Relaxed crystal structures

Cu2Al2TeSe3 (C2), relaxed in r2SCANh:
{"group": "C2", "cell": {"a": 12.561, "b": 5.709, "c": 5.721, "beta": 116.41}, "sites": [["Cu", "4c", 0.1311, 0, 0.8682], ["Al", "4c", 0.1293, 0.5248, 0.3906], ["Te", "2a", 0, 0.2579, 0], ["Se", "2b", 0, 0.7621, 0.5], ["Se", "4c", 0.2498, 0.2654, 0.7435]]}

ZnAl2GeN4 (I-42m), relaxed in r2SCANh:
{"group": "I-42m", "cell": {"a": 4.453, "c": 8.704}, "sites": [["Zn", "2a", 0, 0, 0], ["Al", "4d", 0, 0.5, 0.25], ["Ge", "2b", 0, 0, 0.5], ["N", "8i", 0.233, 0.233, 0.3694]]}

CuAlSeS (I212121), relaxed in r2SCANh:
{"group": "I2_12_12_1", "cell": {"a": 5.454, "b": 5.436, "c": 10.748}, "sites": [["Cu", "4c", 0, 0.25, 0.1392], ["Al", "4c", 0, 0.25, 0.6297], ["Se", "4b", 0.25, 0.4996, 0], ["S", "4a", 0.2634, 0, 0.25]]}

ZnAlON (Pmc21), relaxed in r2SCANh:
{"group": "Pmc2_1", "cell": {"a": 3.14, "b": 5.507, "c": 5.069}, "sites": [["Zn", "2a", 0, 0.1511, 0], ["Al", "2b", 0.5, 0.3352, 0.488], ["O", "2b", 0.5, 0.3609, 0.8468], ["N", "2a", 0, 0.1899, 0.3861]]}

ZnAlON (Pca21), relaxed in r2SCANh:
{"group": "Pca2_1", "cell": {"a": 5.469, "b": 6.301, "c": 5.083}, "sites": [["Zn", "4a", 0.0762, 0.6394, 0], ["Al", "4a", 0.0863, 0.1172, 0.0003], ["O", "4a", 0.0665, 0.6388, 0.4018], ["N", "4a", 0.0965, 0.11, 0.3676]]}

CdAl4P4Se (R3m), relaxed in r2SCANh:
{"group": "R3m", "cell": {"a": 3.919, "c": 49.091}, "sites": [["Cd", "3a", 0, 0, 0], ["Al", "3a", 0, 0, 0.1938], ["Al", "3a", 0, 0, 0.3992], ["Al", "3a", 0, 0, 0.5909], ["Al", "3a", 0, 0, 0.7965], ["P", "3a", 0, 0, 0.0507], ["P", "3a", 0, 0, 0.2424], ["P", "3a", 0, 0, 0.4478], ["P", "3a", 0, 0, 0.845], ["Se", "3a", 0, 0, 0.6396]]}

CdAl4P4Se (Cm), relaxed in r2SCANh:
{"group": "Cm", "cell": {"a": 13.105, "b": 3.909, "c": 9.712, "beta": 119.07}, "sites": [["Cd", "2a", 0.009, 0, 0.014], ["Al", "2a", 0.183, 0, 0.788], ["Al", "2a", 0.3867, 0, 0.5703], ["Al", "2a", 0.5945, 0, 0.4009], ["Al", "2a", 0.7993, 0, 0.1918], ["Se", "2a", 0.3777, 0, 0.8143], ["P", "2a", 0.5884, 0, 0.6437], ["P", "2a", 0.7875, 0, 0.4312], ["P", "2a", -0.0017, 0, 0.2645], ["P", "2a", 0.2106, 0, 0.0443]]}

Cu2AlBSe4 (I-4), relaxed in r2SCANh:
{"group": "I-4", "cell": {"a": 5.426, "c": 10.421}, "sites": [["Cu", "2a", 0, 0, 0], ["Cu", "2c", 0, 0.5, 0.25], ["Al", "2b", 0, 0, 0.5], ["B", "2d", 0, 0.5, 0.75], ["Se", "8g", 0.2221, 0.2774, 0.8646]]}

ZnAl2GeN4 (Pmn21), relaxed in r2SCANh:
{"group": "Pmn2_1", "cell": {"a": 6.305, "b": 5.393, "c": 5.082}, "sites": [["Zn", "2a", 0, 0.8333, 0], ["Al", "4b", 0.2504, 0.3331, 0.0004], ["Ge", "2a", 0, 0.1726, 0.5018], ["N", "2a", 0, 0.8412, 0.4041], ["N", "2a", 0, 0.1916, 0.8676], ["N", "4b", 0.2335, 0.3403, 0.3713]]}
